Relaxed crystal structures

Ta5Ga2Si (I4/mcm), relaxed in r2SCAN:
{"group": "I4/mcm", "cell": {"a": 6.615, "c": 11.945}, "sites": [["Ta", "4c", 0, 0, 0], ["Ta", "16l", 0.1647, 0.6647, 0.1544], ["Ga", "8h", 0.368, 0.868, 0], ["Si", "4a", 0, 0, 0.25]]}

Ta5Ga2Si (I4/mcm), relaxed in r2SCAN:
{"group": "I4/mcm", "cell": {"a": 10.14, "c": 5.058}, "sites": [["Ta", "4b", 0, 0.5, 0.25], ["Ta", "16k", 0.0746, 0.217, 0], ["Si", "4a", 0, 0, 0.25], ["Ga", "8h", 0.1657, 0.6657, 0]]}
